Relaxed structures from a DFT study of the midpoint of the slip by 1/6[11-2] on (111) in a random fcc Cu0.75Ag0.25 alloy

They can include metastable forms and reference structures, such as a clean host or a free molecule. Learned potentials proposed many of the starting structures, and made any amorphous part.

The alloy (18 Ag and 54 Cu atoms), relaxed in r2SCAN with the slip held at 50% of its length:
72
Lattice="7.9131 -4.5687 0 0 9.1373 0 -0.6594 0.3807 12.9793" pbc="T T T"
Ag 0.65 1.118 1.149
Cu 5.993 1.193 1.118
Cu 7.204 3.434 1.101
Ag 4.635 -1.108 1.219
Cu 3.414 1.241 1.24
Ag 2.045 3.463 1.187
Cu 4.707 3.487 1.22
Cu 7.247 -1.09 1.32
Cu 0.663 5.669 1.264
Cu 3.325 5.707 1.278
Cu 5.907 5.673 1.264
Cu 1.844 7.87 1.361
Ag 7.285 1.948 3.274
Cu 2.03 6.312 3.337
Cu 7.234 -2.621 3.398
Cu 5.94 -0.469 3.408
Ag 3.179 -0.395 3.4
Cu 0.56 -0.248 3.383
Ag 4.596 1.948 3.4
Cu 1.914 1.956 3.443
Cu 0.694 4.127 3.393
Cu 3.327 4.225 3.438
Cu 5.947 4.279 3.383
Cu 4.672 6.388 3.376
Cu 7.208 -4.11 5.492
Cu 5.955 -1.986 5.499
Ag 7.237 0.338 5.523
Cu 0.693 2.608 5.501
Cu 2.015 4.844 5.519
Cu 4.634 4.864 5.541
Ag 0.684 7.298 5.505
Cu 4.555 0.381 5.576
Cu 1.946 0.479 5.555
Cu 3.266 2.675 5.569
Cu 5.838 2.74 5.559
Ag 3.365 7.135 5.565
Cu 0.697 1.079 7.615
Cu 3.218 1.184 7.582
Cu 2.022 3.491 7.609
Cu 5.837 5.679 7.638
Ag 7.327 -1.264 7.741
Cu 4.617 -1.239 7.673
Cu 2.004 -1.127 7.691
Cu 4.501 3.47 7.712
Ag 7.211 3.471 7.719
Cu 0.759 5.712 7.728
Cu 3.283 5.671 7.725
Ag 5.82 1.134 7.762
Cu 4.667 6.355 9.748
Cu 1.983 6.474 9.747
Cu 7.19 -2.841 9.847
Ag 3.308 -0.333 9.766
Ag 1.917 2.037 9.768
Cu 3.327 4.271 9.843
Cu 0.619 8.736 9.829
Cu 7.25 1.921 9.889
Cu 4.599 2.043 9.907
Cu 5.875 4.164 9.857
Cu 0.722 4.365 9.87
Ag 6.012 -0.468 10.017
Cu 5.91 2.668 11.944
Cu 0.565 2.791 11.855
Cu 2.051 4.885 11.898
Cu 7.173 4.914 11.881
Ag 3.436 7.114 11.923
Cu 4.652 0.525 11.999
Cu 3.349 2.752 12.033
Cu 4.706 4.866 12.003
Ag 0.651 7.168 12.018
Cu 6.046 -1.988 12.148
Cu 7.227 0.362 12.144
Ag 1.932 0.468 12.109

The alloy (18 Ag and 54 Cu atoms), relaxed in r2SCAN with the slip held at 50% of its length:
72
Lattice="7.9131 -4.5687 0 0 9.1373 0 0 -0.7614 12.9759" pbc="T T T"
Cu 6.613 0.858 0.976
Cu 1.404 5.337 1.037
Ag 5.347 -1.46 1.148
Cu 3.999 0.818 1.108
Cu 5.341 3.05 1.208
Cu 7.858 2.983 1.175
Cu 0.02 3.148 1.217
Ag 2.691 3.081 1.196
Cu 4.015 5.325 1.155
Cu 6.552 5.254 1.199
Cu 2.564 7.531 1.159
Ag 1.234 0.733 1.263
Ag 0.046 5.348 3.173
Ag 5.27 0.796 3.327
Cu 2.68 5.159 3.252
Cu 5.3 5.249 3.339
Cu 1.228 7.834 3.317
Cu 6.59 -1.669 3.419
Ag 3.831 -1.577 3.373
Cu 1.328 2.958 3.417
Cu 6.612 3.166 3.401
Cu 7.855 -3.754 3.49
Cu 2.631 0.857 3.456
Cu 4.005 3.083 3.48
Ag 1.327 6.166 5.422
Cu 6.596 -3.13 5.535
Cu 5.202 -0.768 5.536
Ag 7.887 -0.796 5.502
Cu 2.609 -0.665 5.528
Cu 1.372 1.469 5.518
Cu 6.499 1.59 5.51
Cu 2.667 3.704 5.51
Cu 7.878 3.888 5.508
Ag 4.007 5.975 5.541
Cu 3.954 1.537 5.556
Cu 5.312 3.727 5.563
Cu 5.274 -2.391 7.645
Cu 1.357 -0.067 7.608
Cu 3.866 0.054 7.551
Cu 2.694 2.364 7.597
Cu 2.646 6.86 7.645
Ag 6.46 -0.014 7.722
Ag 0.085 2.165 7.741
Cu 5.17 2.334 7.715
Ag 7.864 2.314 7.684
Cu 3.953 4.534 7.722
Cu 6.512 4.538 7.67
Cu 1.416 4.57 7.7
Ag 3.964 -1.48 9.703
Ag 2.575 0.916 9.746
Cu 2.64 5.323 9.719
Cu 7.888 0.762 9.839
Cu 3.994 3.134 9.848
Cu 5.329 5.212 9.765
Cu 1.265 7.606 9.785
Cu 7.867 -3.98 9.891
Cu 5.272 0.899 9.885
Cu 6.558 3.026 9.883
Cu 1.377 3.211 9.876
Ag 6.654 -1.612 9.981
Cu 2.683 3.739 11.919
Ag 4.05 6.014 11.911
Ag 1.271 6.057 11.922
Ag 2.631 -0.673 11.995
Cu 5.319 -0.617 11.977
Cu 1.252 1.613 11.96
Cu 4.038 1.604 11.979
Cu 6.558 1.553 11.959
Cu 5.326 3.739 12.018
Cu 7.83 3.775 11.985
Cu 6.715 -3.176 12.075
Cu 0.023 3.759 12.061

The alloy (18 Ag and 54 Cu atoms), relaxed in r2SCAN with the slip held at 50% of its length:
72
Lattice="7.9131 -4.5687 0 0 9.1373 0 0.6594 0.3807 12.9704" pbc="T T T"
Cu 4.044 0.821 1.1
Cu 6.65 0.826 1.073
Ag 2.714 3.063 1.15
Cu 5.353 3.072 1.1
Cu 7.84 3.066 1.086
Cu 1.365 5.292 1.113
Cu 6.54 5.28 1.135
Ag 5.343 -1.485 1.181
Cu 7.924 -1.434 1.206
Ag 1.229 0.782 1.154
Cu 4.011 5.302 1.161
Cu 2.537 7.506 1.201
Ag 8.008 1.569 3.215
Cu 2.732 5.925 3.211
Cu 7.838 -2.99 3.315
Ag 3.805 -0.765 3.293
Ag 5.265 1.567 3.312
Cu 1.354 3.729 3.291
Cu 6.598 3.904 3.258
Cu 5.311 6 3.275
Cu 1.176 8.496 3.258
Cu 6.668 -0.799 3.41
Cu 2.535 1.547 3.386
Cu 4 3.836 3.367
Cu 0.644 0.468 5.445
Ag 1.956 7.258 5.38
Ag 4.694 -1.966 5.522
Cu 7.287 -2.003 5.528
Cu 2.057 2.629 5.511
Cu 7.092 2.706 5.454
Ag 0.634 4.862 5.509
Cu 3.342 4.883 5.513
Cu 5.956 4.878 5.506
Cu 5.854 0.374 5.552
Cu 3.289 0.477 5.551
Cu 4.591 2.702 5.575
Cu 7.168 -3.466 7.635
Cu 5.949 -1.254 7.646
Cu 3.3 -1.144 7.627
Cu 2.006 1.066 7.59
Cu 4.529 1.2 7.562
Cu 3.35 3.522 7.599
Ag 0.604 8.023 7.633
Ag 7.127 1.131 7.712
Ag 0.749 3.298 7.748
Cu 5.828 3.48 7.689
Cu 2.072 5.715 7.697
Cu 4.614 5.689 7.696
Ag 4.629 -0.348 9.694
Ag 3.224 2.052 9.727
Cu 3.306 6.468 9.714
Cu 5.99 -2.782 9.751
Cu 1.921 -0.404 9.762
Cu 7.213 4.158 9.842
Cu 4.646 4.277 9.82
Cu 0.645 6.489 9.828
Cu 0.604 1.727 9.862
Cu 5.929 2.035 9.868
Cu 2.04 4.364 9.872
Ag 7.321 -0.45 9.978
Ag 4.712 -1.979 11.921
Cu 4.693 2.743 11.933
Cu 7.221 2.673 11.945
Cu 1.899 2.769 11.913
Cu 3.338 4.889 11.914
Cu 8.481 4.916 11.92
Ag 1.941 7.184 11.937
Cu 7.364 -2.017 12.048
Ag 3.309 0.457 11.972
Cu 6 0.52 12.005
Cu 5.979 4.885 11.962
Cu 0.674 4.915 12.077

The alloy (18 Ag and 54 Cu atoms), relaxed in r2SCAN with the slip held at 50% of its length:
72
Lattice="7.9131 -4.5687 0 0 9.1373 0 -0.6594 0.3807 12.9799" pbc="T T T"
Cu 4.031 0.806 1.048
Cu 6.647 0.829 1.011
Cu 5.355 3.092 1.048
Ag 5.333 -1.483 1.142
Cu 7.839 3.068 1.072
Cu 1.373 5.287 1.091
Cu 6.546 5.298 1.111
Ag 1.242 0.761 1.187
Cu 0.017 3.132 1.186
Ag 2.715 3.056 1.15
Cu 4.007 5.309 1.169
Cu 2.532 7.503 1.202
Ag 5.232 1.563 3.21
Cu 6.608 3.9 3.219
Cu 2.692 5.947 3.223
Ag 0.058 6.094 3.167
Ag 3.817 -0.779 3.297
Cu 6.61 -0.831 3.324
Cu 1.228 -0.684 3.314
Cu -0.034 1.598 3.309
Cu 1.353 3.758 3.315
Cu 4.004 3.86 3.342
Cu 5.337 6.017 3.273
Cu 2.56 1.576 3.412
Cu -0.033 0.087 5.31
Cu 6.515 2.342 5.311
Cu 6.621 -2.376 5.398
Cu 5.18 -0.001 5.41
Cu 2.711 4.455 5.411
Cu 5.34 4.471 5.417
Cu 2.563 0.104 5.507
Cu 1.333 2.272 5.453
Cu 3.947 2.294 5.465
Ag -0.037 4.546 5.478
Ag 4.032 6.731 5.481
Ag 1.312 6.909 5.488
Cu 0.763 1.042 7.528
Cu 4.584 -1.202 7.645
Ag 5.864 1.132 7.599
Cu 3.25 1.215 7.566
Cu 2.021 3.503 7.566
Cu 4.492 3.502 7.647
Ag 7.229 3.474 7.555
Cu 5.797 5.679 7.619
Ag 7.327 -1.331 7.741
Cu 2.026 -1.148 7.683
Cu 3.23 5.698 7.723
Cu 0.716 5.699 7.794
Ag 3.314 -0.335 9.728
Ag 1.898 2.042 9.713
Cu 4.667 6.367 9.743
Cu 0.592 8.727 9.742
Cu 7.231 1.935 9.8
Cu 4.626 2.033 9.805
Cu 5.901 4.16 9.799
Cu 3.332 4.264 9.808
Cu 1.991 6.459 9.755
Cu 7.193 -2.845 9.865
Ag 6.005 -0.425 9.932
Cu 0.719 4.342 9.892
Cu 3.379 2.736 11.909
Cu 5.902 2.681 11.905
Cu 0.59 2.758 11.929
Cu 2.031 4.881 11.921
Cu 4.667 4.894 11.936
Cu 7.162 4.922 11.922
Ag 0.613 7.181 11.933
Ag 3.385 7.154 11.926
Cu 6.046 -1.997 12.02
Ag 1.966 0.454 11.971
Cu 4.684 0.523 11.97
Cu 7.274 0.338 12.054

The alloy (18 Ag and 54 Cu atoms), relaxed in r2SCAN with the slip held at 50% of its length:
72
Lattice="7.9131 -4.5687 0 0 9.1373 0 0 -0.7614 12.9862" pbc="T T T"
Cu 4.052 0.82 1.05
Cu 6.636 0.82 1.003
Cu 6.56 -3.835 1.096
Ag 5.33 -1.499 1.089
Ag 1.259 0.763 1.146
Cu 0.013 3.117 1.14
Ag 2.713 3.063 1.135
Cu 5.354 3.098 1.084
Cu 7.834 3.089 1.057
Cu 1.354 5.279 1.072
Cu 4.002 5.309 1.153
Cu 2.531 7.499 1.184
Ag 0.04 6.113 3.134
Cu 5.331 -3.131 3.242
Ag 3.846 -0.78 3.247
Cu 2.679 5.938 3.194
Cu 7.881 -2.988 3.288
Cu 6.607 -0.839 3.263
Cu 1.229 -0.656 3.293
Ag 5.243 1.576 3.256
Cu 1.352 3.75 3.277
Cu 6.605 3.902 3.252
Cu 2.586 1.573 3.359
Cu 3.978 3.855 3.364
Cu 7.863 -4.479 5.358
Ag 4.001 -2.399 5.416
Cu 6.605 -2.35 5.351
Cu 5.225 0.011 5.426
Ag 7.895 -0.039 5.39
Cu 2.631 0.088 5.42
Cu 1.37 2.236 5.379
Cu 6.497 2.366 5.43
Cu 5.298 4.487 5.429
Ag 1.313 6.911 5.399
Cu 3.94 2.289 5.501
Cu 2.67 4.439 5.472
Cu 1.35 0.712 7.419
Cu 6.479 -3.789 7.489
Cu 5.281 -1.577 7.458
Cu 2.622 -1.495 7.526
Cu 3.917 0.724 7.485
Ag 6.506 0.757 7.645
Ag 0.089 2.926 7.585
Cu 2.696 3.021 7.637
Cu 5.171 3.101 7.628
Ag 7.839 3.139 7.627
Cu 1.41 5.318 7.64
Cu 3.938 5.286 7.619
Cu 7.87 -3.921 9.709
Ag 3.955 -1.528 9.656
Ag 2.576 0.922 9.685
Cu 5.352 5.188 9.712
Cu 2.646 5.283 9.734
Cu 3.992 3.143 9.844
Cu 0.004 5.376 9.812
Cu 1.279 7.57 9.779
Ag 6.63 -1.546 9.864
Cu 5.249 0.883 9.885
Cu 6.554 3 9.881
Cu 1.363 3.218 9.88
Ag 2.663 -0.688 11.946
Cu 6.56 1.537 11.944
Cu 1.243 1.608 11.89
Cu 4.033 1.602 11.937
Cu 2.667 3.736 11.922
Cu 7.845 3.82 11.878
Ag 1.273 6.043 11.944
Ag 4.042 5.995 11.885
Cu 6.701 -3.137 11.954
Cu 7.912 -0.808 12.022
Cu 5.345 -0.638 11.953
Cu 5.328 3.749 11.972

The alloy (18 Ag and 54 Cu atoms), relaxed in r2SCAN with the slip held at 50% of its length:
72
Lattice="7.9131 -4.5687 0 0 9.1373 0 0.6594 0.3807 12.9734" pbc="T T T"
Cu 4.042 0.842 1.047
Cu 6.641 0.817 1.002
Cu 1.343 5.281 1.021
Ag 5.323 -1.49 1.088
Ag 2.717 3.088 1.109
Cu 5.355 3.096 1.057
Cu 7.849 3.063 1.051
Cu 4.009 5.314 1.11
Cu 6.561 5.276 1.13
Cu 2.52 7.487 1.135
Cu 7.928 -1.446 1.179
Ag 1.262 0.763 1.151
Ag 7.963 1.518 3.131
Cu 2.689 5.944 3.149
Ag 3.822 -0.763 3.223
Ag 5.252 1.571 3.236
Cu 5.336 6.012 3.234
Cu 7.88 -2.991 3.308
Cu 6.594 -0.849 3.29
Cu 2.578 1.592 3.348
Cu 1.352 3.753 3.271
Cu 4 3.865 3.312
Cu 6.609 3.891 3.254
Cu 1.216 8.477 3.284
Cu 6.616 -2.369 5.391
Ag 7.893 -0.06 5.42
Cu 5.211 0.014 5.432
Cu 2.607 0.093 5.411
Cu 1.351 2.231 5.396
Cu 3.933 2.309 5.422
Cu 6.498 2.35 5.414
Cu 2.675 4.472 5.375
Cu 5.305 4.493 5.405
Cu 7.866 4.637 5.371
Ag 4.021 6.77 5.391
Ag 1.333 6.896 5.375
Cu 3.866 0.835 7.43
Cu 5.293 -1.627 7.506
Cu 1.338 0.689 7.459
Cu 2.684 3.119 7.469
Cu 3.945 5.292 7.544
Cu 6.505 5.296 7.516
Cu 2.655 7.634 7.52
Cu 5.171 3.089 7.559
Ag 7.858 3.073 7.598
Cu 1.418 5.331 7.618
Ag 7.999 -1.646 7.675
Ag 6.48 0.745 7.653
Ag 3.979 -0.717 9.548
Ag 2.486 1.642 9.619
Cu 5.268 5.957 9.588
Cu 2.708 6.106 9.587
Cu 3.98 3.844 9.652
Cu 1.262 8.391 9.671
Cu 7.758 -3.25 9.779
Cu 5.269 1.641 9.777
Cu 7.992 1.574 9.837
Cu 6.516 3.761 9.759
Cu 1.459 4.016 9.795
Ag 6.706 -0.811 9.941
Cu 3.282 4.883 11.792
Ag 1.892 7.147 11.848
Ag 4.703 -1.994 11.852
Ag 3.347 0.455 11.935
Cu 7.195 2.704 11.921
Cu 1.965 2.765 11.936
Cu 4.683 2.79 11.868
Cu 6.009 4.923 11.914
Cu 0.605 9.476 11.903
Cu 8.497 0.278 11.978
Cu 5.99 0.573 11.961
Cu 7.442 -2.043 12.064

The alloy (18 Ag and 54 Cu atoms), relaxed in r2SCAN with the slip held at 50% of its length:
72
Lattice="7.9138 -4.569 0 0 9.1381 0 -0.6595 0.3808 12.9765" pbc="T T T"
Ag 1.988 -1.033 1.127
Ag 1.958 3.34 1.134
Cu 7.142 -1.187 1.22
Cu 0.514 1.168 1.198
Cu 3.406 1.16 1.181
Cu 4.712 3.41 1.154
Ag 0.569 5.728 1.176
Cu 3.388 5.657 1.219
Cu 5.913 5.704 1.198
Cu 4.654 -1.088 1.383
Cu 5.899 1.179 1.398
Cu 7.196 3.544 1.355
Cu 7.302 -2.657 3.349
Cu 6.058 -0.349 3.346
Cu 1.928 1.812 3.325
Cu 4.63 1.879 3.331
Ag 4.682 -2.595 3.442
Cu 0.588 -0.283 3.385
Cu 3.256 -0.271 3.356
Cu 7.143 1.946 3.419
Cu 0.622 4.109 3.401
Ag 3.33 4.147 3.355
Cu 5.99 4.201 3.412
Ag 1.924 6.519 3.419
Cu 7.337 0.32 5.421
Cu 0.654 2.605 5.442
Cu 7.214 -4.117 5.542
Cu 5.993 -1.98 5.544
Ag 4.666 0.253 5.469
Cu 1.903 0.355 5.478
Cu 5.886 2.796 5.483
Ag 3.277 2.653 5.554
Cu 1.948 4.921 5.609
Cu 4.651 4.991 5.628
Ag 0.548 7.27 5.609
Cu 3.264 7.17 5.654
Ag 7.286 -1.211 7.608
Ag 6.036 1.264 7.646
Cu 4.529 -1.324 7.719
Cu 1.954 -1.128 7.675
Cu 0.653 1.094 7.653
Cu 2.04 3.461 7.718
Cu 4.652 3.523 7.746
Cu 3.327 5.641 7.655
Cu 0.748 5.707 7.658
Cu 5.927 5.668 7.704
Ag 3.283 1.099 7.757
Cu 7.26 3.558 7.771
Cu 7.251 -2.8 9.844
Cu 0.641 -0.334 9.818
Cu 1.961 1.889 9.848
Cu 3.382 4.158 9.846
Cu 5.954 4.186 9.839
Cu 4.697 6.344 9.815
Ag 2.046 6.504 9.771
Ag 5.836 -0.419 9.878
Cu 3.221 -0.333 9.868
Cu 4.581 2.007 9.889
Cu 7.254 1.991 9.85
Ag 0.692 4.154 9.864
Cu 1.907 0.466 11.867
Cu 0.613 2.555 11.93
Cu 0.673 7.243 11.865
Cu 7.298 -4.197 11.998
Cu 6.051 -2.033 12.025
Cu 3.162 2.756 11.96
Cu -0.602 4.833 12.004
Cu 4.626 4.942 11.963
Cu 2.015 4.964 11.988
Ag 3.361 -1.908 12.061
Ag 4.562 0.463 12.134
Ag 5.974 2.72 12.084

The alloy (18 Ag and 54 Cu atoms), relaxed in r2SCAN with the slip held at 50% of its length:
72
Lattice="7.9138 -4.569 0 0 9.1381 0 0 -0.7615 12.9828" pbc="T T T"
Cu 6.612 -3.822 1.024
Cu 7.821 -1.58 1.122
Cu 1.23 0.796 1.117
Ag 2.584 3.016 1.085
Cu 5.348 3.055 1.123
Cu 4.057 5.232 1.056
Ag 1.2 5.401 1.051
Ag 2.654 -1.41 1.22
Cu 7.875 3.186 1.24
Cu 5.331 -1.582 1.301
Cu 6.544 0.746 1.289
Cu 3.997 0.838 1.265
Cu 6.705 -1.455 3.329
Cu 2.561 0.703 3.315
Cu 0.033 0.758 3.301
Ag 2.598 5.385 3.347
Ag 5.349 5.441 3.314
Cu 3.923 -1.409 3.449
Cu 5.313 0.695 3.369
Cu 7.823 0.774 3.409
Cu 1.258 2.973 3.372
Ag 4.009 2.997 3.353
Cu 6.654 3.023 3.39
Cu 1.227 7.709 3.435
Cu 1.296 1.466 5.415
Cu 0.082 3.748 5.407
Cu 6.634 -3.133 5.482
Ag 5.342 -0.889 5.514
Cu 2.552 -0.771 5.505
Cu 6.555 1.659 5.479
Cu 7.867 3.877 5.535
Ag 3.933 1.506 5.556
Cu 2.606 3.775 5.569
Cu 5.308 3.86 5.577
Cu 3.936 6.021 5.602
Ag 1.229 6.115 5.584
Ag 6.712 0.141 7.646
Ag 0.007 2.212 7.569
Cu 3.979 4.49 7.617
Cu 1.412 4.551 7.629
Cu 5.174 -2.479 7.702
Cu 1.315 -0.036 7.659
Cu 2.685 2.312 7.703
Cu 5.318 2.386 7.718
Cu 6.584 4.523 7.672
Cu 2.622 6.866 7.657
Ag 3.943 -0.036 7.78
Cu 0.033 6.991 7.75
Ag 2.691 5.352 9.745
Cu 7.908 -3.928 9.827
Ag 6.479 -1.56 9.839
Ag 1.328 3.002 9.84
Cu 4.037 3.006 9.812
Cu 6.63 3.043 9.804
Cu 5.354 5.186 9.779
Cu 0.04 5.427 9.83
Cu 1.314 7.679 9.824
Cu 3.857 -1.468 9.889
Cu 2.614 0.742 9.891
Cu 5.263 0.866 9.87
Cu 3.903 1.574 11.916
Cu 2.667 3.772 11.938
Cu 5.303 3.753 11.921
Cu 1.352 6.196 11.9
Cu 6.66 -3.14 11.982
Cu 2.549 -0.658 11.976
Cu 1.244 1.472 11.962
Ag 6.688 1.539 12.024
Cu 0.003 3.72 11.986
Ag 4.019 6.035 11.995
Cu 0.032 8.405 11.959
Ag 5.22 -0.725 12.12

The alloy (18 Ag and 54 Cu atoms), relaxed in r2SCAN with the slip held at 50% of its length:
72
Lattice="7.9138 -4.569 0 0 9.1381 0 0.6595 0.3808 12.9765" pbc="T T T"
Cu 7.82 -1.588 1.084
Cu 1.198 0.764 1.123
Ag 2.586 2.964 1.074
Cu 5.318 3.064 1.126
Cu 4.059 5.285 1.097
Cu 6.583 5.309 1.081
Ag 1.242 5.359 1.094
Cu 5.347 -1.506 1.191
Ag 2.665 -1.382 1.194
Cu 4.007 0.82 1.224
Cu 6.565 0.787 1.204
Cu 7.863 3.135 1.224
Cu 7.978 -3.056 3.219
Cu 6.703 -0.706 3.151
Cu 5.315 1.543 3.192
Cu 2.593 1.396 3.292
Cu 7.808 1.59 3.327
Cu 1.211 3.7 3.275
Ag 3.916 3.764 3.283
Cu 6.622 3.832 3.286
Cu 1.208 8.453 3.337
Cu 4.063 -0.632 3.398
Ag 2.578 6.107 3.368
Ag 5.372 6.172 3.351
Cu 0.733 4.894 5.343
Cu 7.234 -2.007 5.352
Ag 5.948 0.241 5.396
Cu 1.984 2.612 5.39
Cu 7.263 2.82 5.45
Cu 3.201 0.375 5.517
Cu 0.625 0.474 5.523
Cu 4.541 -1.99 5.626
Ag 4.662 2.661 5.553
Cu 3.287 4.904 5.645
Cu 5.972 4.972 5.599
Ag 1.891 7.281 5.626
Ag 0.657 3.349 7.495
Ag 7.36 1.272 7.574
Cu 4.646 5.636 7.647
Cu 2.059 5.689 7.644
Cu 7.244 -3.46 7.657
Cu 5.842 -1.325 7.652
Cu 3.277 -1.126 7.688
Cu 1.977 1.111 7.665
Ag 4.613 1.095 7.747
Cu 3.355 3.435 7.703
Cu 5.988 3.532 7.727
Cu 0.678 8.144 7.762
Cu 6.009 -2.795 9.764
Ag 7.156 -0.417 9.79
Cu 1.966 -0.32 9.838
Cu 0.659 1.786 9.81
Cu 5.93 2.014 9.827
Ag 1.988 4.128 9.819
Cu 4.7 4.154 9.816
Cu 7.286 4.208 9.803
Ag 3.331 6.486 9.76
Cu 0.682 6.565 9.801
Cu 4.519 -0.337 9.858
Cu 3.289 1.875 9.87
Cu 1.91 2.605 11.941
Cu 4.568 2.714 11.894
Cu 3.331 4.902 11.944
Cu 5.96 4.909 11.936
Cu 1.997 7.314 11.917
Ag 4.677 -1.961 11.979
Cu 7.323 -2.004 11.964
Cu 0.684 0.411 11.968
Ag 5.883 0.429 12.04
Cu 3.208 0.48 11.959
Ag 7.332 2.699 11.988
Cu 0.68 4.877 11.973

The alloy (18 Ag and 54 Cu atoms), relaxed in r2SCAN with the slip held at 50% of its length:
72
Lattice="7.9138 -4.569 0 0 9.1381 0 -0.6595 0.3808 12.9805" pbc="T T T"
Cu 4.068 5.274 1.048
Cu 7.818 -1.577 1.128
Ag 2.651 -1.388 1.103
Cu 1.195 0.78 1.115
Ag 2.589 2.986 1.09
Cu 5.333 3.04 1.111
Cu 6.597 5.299 1.064
Ag 1.239 5.357 1.067
Cu 5.346 -1.49 1.173
Cu 3.992 0.835 1.226
Cu 6.553 0.768 1.212
Cu -0.043 7.698 1.183
Cu 6.677 -0.712 3.225
Cu 0.053 1.538 3.249
Cu 5.317 1.491 3.24
Ag 5.347 -2.978 3.273
Cu 1.24 -0.67 3.272
Cu 3.94 -0.657 3.291
Cu 2.563 1.444 3.291
Cu 1.255 3.734 3.336
Ag 3.993 3.772 3.273
Cu 6.66 3.818 3.261
Cu -0.1 6.126 3.264
Ag 2.595 6.119 3.312
Cu 6.575 2.383 5.309
Cu 0.041 4.555 5.316
Cu 6.673 -2.391 5.373
Ag 5.302 -0.145 5.431
Cu 2.558 -0.016 5.379
Cu -0.032 0.064 5.398
Cu 1.263 2.273 5.448
Ag 3.939 2.289 5.472
Cu 2.573 4.551 5.512
Cu 5.324 4.588 5.52
Cu 3.975 6.751 5.531
Ag 1.235 6.902 5.483
Ag 7.275 -1.201 7.533
Cu 0.641 1.104 7.65
Ag 6.022 1.29 7.628
Cu 2.069 3.427 7.646
Cu 7.312 3.529 7.597
Cu 3.35 5.634 7.62
Cu 0.759 5.652 7.608
Cu 5.942 5.688 7.64
Cu 4.475 -1.301 7.724
Cu 1.936 -1.111 7.658
Ag 3.261 1.097 7.724
Cu 4.652 3.545 7.722
Cu 5.99 4.184 9.746
Ag 2.026 6.492 9.716
Cu 7.253 -2.779 9.818
Ag 5.834 -0.42 9.822
Cu 0.632 -0.326 9.785
Cu 3.186 -0.319 9.846
Cu 4.581 2.012 9.825
Cu 7.295 2.001 9.776
Ag 0.679 4.139 9.818
Cu 3.378 4.157 9.805
Cu 4.709 6.322 9.757
Cu 1.952 1.885 9.856
Cu 7.284 -4.165 11.947
Cu 1.874 0.488 11.92
Cu 3.236 2.723 11.894
Cu 2.016 4.911 11.931
Cu 4.659 4.897 11.915
Ag 3.378 7.17 11.935
Cu 0.683 7.303 11.87
Cu 6.014 -2.001 11.986
Cu 7.265 0.3 11.977
Ag 4.539 0.441 12.046
Cu 0.591 2.619 11.954
Ag 6.016 2.688 11.962

The alloy (18 Ag and 54 Cu atoms), relaxed in r2SCAN with the slip held at 50% of its length:
72
Lattice="7.9138 -4.569 0 0 9.1381 0 0 -0.7615 12.982" pbc="T T T"
Cu 6.597 -3.839 1.042
Cu 4.058 5.288 1.019
Cu 7.813 -1.586 1.094
Cu 5.346 -1.502 1.135
Ag 2.662 -1.4 1.091
Cu 1.206 0.774 1.106
Ag 2.589 2.992 1.071
Cu 5.332 3.056 1.122
Ag 1.222 5.356 1.052
Cu 4.003 0.834 1.199
Cu 6.547 0.762 1.207
Cu 7.877 3.138 1.209
Ag 5.339 -2.975 3.247
Cu 6.683 -0.721 3.193
Cu 0.045 1.529 3.221
Cu 5.323 1.509 3.228
Cu 1.251 -0.666 3.284
Cu 3.95 -0.658 3.27
Cu 2.589 1.432 3.256
Cu 7.801 1.565 3.275
Cu 1.251 3.732 3.292
Ag 3.984 3.771 3.268
Cu 6.662 3.821 3.286
Ag 2.576 6.119 3.3
Cu 1.315 2.212 5.316
Cu 0.05 4.537 5.282
Cu 7.882 -4.501 5.414
Cu 6.645 -2.359 5.37
Ag 5.334 -0.107 5.38
Cu 2.571 -0.036 5.399
Cu 6.556 2.404 5.382
Cu 3.925 -2.338 5.479
Ag 3.946 2.26 5.482
Cu 2.578 4.524 5.475
Cu 5.326 4.609 5.466
Ag 1.212 6.893 5.493
Ag 0.046 3.014 7.427
Cu 3.999 5.284 7.448
Cu 6.62 -3.826 7.531
Cu 5.201 -1.719 7.523
Cu 1.357 5.312 7.516
Cu 2.617 -1.624 7.62
Cu 1.315 0.703 7.557
Ag 6.659 0.891 7.609
Cu 2.72 3.121 7.596
Cu 5.324 3.191 7.639
Ag 3.906 0.677 7.719
Cu 0.018 7.759 7.667
Cu 3.88 -1.362 9.725
Cu 5.353 5.17 9.665
Ag 2.688 5.384 9.653
Cu 7.896 -3.937 9.754
Ag 6.504 -1.565 9.761
Ag 1.35 2.981 9.805
Cu 4.037 2.998 9.798
Cu 6.626 3.023 9.784
Cu 0.041 5.395 9.837
Cu 1.298 7.671 9.813
Cu 2.575 0.727 9.907
Cu 5.269 0.862 9.891
Cu 6.664 -3.151 11.939
Cu 2.548 -0.665 11.928
Cu 1.236 1.47 11.949
Cu 3.897 1.583 11.903
Cu 2.668 3.782 11.908
Cu 5.306 3.765 11.897
Ag 4.031 6.043 11.87
Cu 1.351 6.155 11.868
Cu 0.033 8.404 11.94
Ag 5.216 -0.713 12.019
Ag 6.684 1.554 12.009
Cu 0.006 3.717 11.955
